Relaxed structures: GaN/In0.25Al0.375Ga0.375N on GaN(10−10)

Each layer is strained to the substrate's lattice, and an alloy is one quasirandom cell.

Bulk In0.25Al0.375Ga0.375N, strained in its (10-10) plane (6 Al, 6 Ga, 4 In and 16 N atoms), relaxed in r2SCAN+rVV10:
32
Lattice="10.362 0 0 0 6.364 0 0 -3.182 5.6824" pbc="T T T"
N 5.79 1.693 0.848
N 5.963 4.683 0.833
Ga 3.851 1.608 0.974
Al 9.075 1.596 0.953
In 3.861 4.76 0.962
Al 9.073 4.759 0.956
N 0.596 1.598 1.062
N 0.619 4.764 1.073
N 8.462 3.17 1.848
Al 1.204 0.015 1.911
In 6.509 0.025 1.903
N 8.607 -0.001 1.852
Al 1.209 3.167 1.914
Ga 6.523 3.172 1.871
N 3.131 0.096 1.979
N 3.111 3.088 1.991
N 0.555 -0.016 3.632
N 0.507 3.197 3.614
Ga 3.929 0.007 3.778
Ga 9.019 -0.013 3.785
Ga 3.968 3.175 3.752
N 5.948 3.182 3.793
Ga 8.968 3.188 3.77
N 5.883 0.005 3.914
N 3.344 1.604 4.627
In 1.29 -1.605 4.745
N 3.408 -1.603 4.744
In 1.24 1.603 4.726
Al 6.518 1.582 4.738
Al 6.462 -1.579 4.758
N 8.38 -1.591 4.815
N 8.426 1.585 4.796

A superlattice of the two layers (12 Al, 44 Ga, 8 In and 64 N atoms), relaxed in r2SCAN:
128
Lattice="10.362 0 0 0 6.364 0 0 0 22.3875" pbc="T T T"
Ga 3.928 1.587 0.903
N 5.879 1.578 0.854
Ga 9.02 1.589 0.893
Ga 3.933 4.777 0.923
N 5.882 4.786 0.86
Ga 9.019 4.773 0.897
N 0.6 1.589 1.036
N 0.597 4.774 1.042
N 3.246 0.003 1.821
Ga 6.477 0.001 1.825
N 8.416 0 1.835
N 3.25 3.179 1.813
Ga 6.473 3.18 1.806
N 8.413 3.18 1.831
Ga 1.282 0 1.903
Ga 1.283 3.181 1.897
N 5.831 3.182 3.65
Ga 3.878 0 3.667
N 5.83 -0.001 3.658
N 0.649 3.182 3.725
Ga 3.879 3.182 3.664
Ga 9.059 3.182 3.676
N 0.649 6.363 3.729
Ga 9.061 6.363 3.679
Ga 1.286 1.591 4.628
N 3.239 1.591 4.576
Ga 6.471 1.59 4.581
N 8.421 1.591 4.604
Ga 1.287 4.772 4.631
N 3.241 4.772 4.587
Ga 6.469 4.773 4.584
N 8.421 4.772 4.607
Ga 3.882 1.59 6.408
N 5.834 1.587 6.42
Ga 3.877 4.774 6.43
N 5.831 4.777 6.425
N 0.643 1.59 6.456
Ga 9.056 1.589 6.452
N 0.648 4.774 6.463
Ga 9.057 4.774 6.457
N 3.242 0.014 7.333
N 3.238 3.169 7.326
Ga 6.469 3.18 7.337
Ga 1.286 0.004 7.373
Ga 6.466 0.002 7.361
N 8.417 0.001 7.388
Ga 1.284 3.178 7.369
N 8.419 3.18 7.382
N 0.632 0.014 9.203
Ga 3.878 0.017 9.17
N 5.84 0.001 9.214
Ga 9.048 0.009 9.239
N 0.632 3.167 9.198
Ga 3.877 3.167 9.159
N 5.835 3.183 9.167
Ga 9.05 3.171 9.232
N 3.173 4.772 9.955
Ga 1.276 1.593 10.134
N 3.232 1.594 10.136
Ga 6.459 1.615 10.131
Ga 1.239 4.771 10.099
Ga 6.512 4.753 10.101
N 8.426 1.592 10.215
N 8.47 4.77 10.197
N 5.741 1.706 11.935
N 5.909 4.669 11.918
N 0.644 1.599 11.977
Ga 3.801 1.611 12.015
Al 9.112 1.598 11.995
N 0.672 4.764 11.978
In 3.809 4.757 11.959
Al 9.115 4.758 11.994
Al 1.218 0.014 12.873
In 6.512 0.024 12.928
Al 1.221 3.168 12.881
Ga 6.52 3.172 12.927
N 8.472 3.172 12.876
N 8.622 6.362 12.876
N 3.13 0.088 13.016
N 3.105 3.097 13.037
N 0.509 3.195 14.587
N 0.56 6.348 14.603
Ga 3.938 0.006 14.805
Ga 3.974 3.177 14.784
N 5.954 3.181 14.84
Ga 8.973 3.188 14.79
Ga 9.025 6.353 14.802
N 5.893 0.006 14.947
In 1.248 1.602 15.711
N 3.353 1.603 15.664
In 1.295 4.759 15.727
Al 6.521 1.583 15.771
N 8.432 1.585 15.811
N 3.411 4.762 15.774
Al 6.469 4.785 15.786
N 8.388 4.774 15.824
N 5.962 1.508 17.548
Al 9.084 1.578 17.639
Al 9.082 4.777 17.63
N 5.797 4.868 17.557
In 3.858 1.579 17.689
N 0.604 4.779 17.735
Ga 3.858 4.788 17.68
N 0.634 1.583 17.756
N 8.613 3.183 18.523
N 8.47 6.352 18.516
Al 1.211 3.202 18.601
In 6.514 3.208 18.627
Al 1.215 6.342 18.6
Ga 6.528 6.354 18.564
N 3.137 3.29 18.707
N 3.114 6.256 18.712
N 0.569 3.185 20.33
N 0.523 6.361 20.308
Ga 9.028 3.182 20.446
Ga 8.979 6.361 20.423
Ga 3.929 3.204 20.508
Ga 3.967 6.342 20.47
N 5.936 6.362 20.471
N 5.875 3.185 20.643
In 1.294 1.577 21.426
N 3.411 1.577 21.417
Al 6.469 1.579 21.436
N 8.371 1.591 21.407
In 1.293 4.788 21.435
Al 6.473 4.786 21.444
N 8.373 4.77 21.411
N 3.407 4.788 21.464
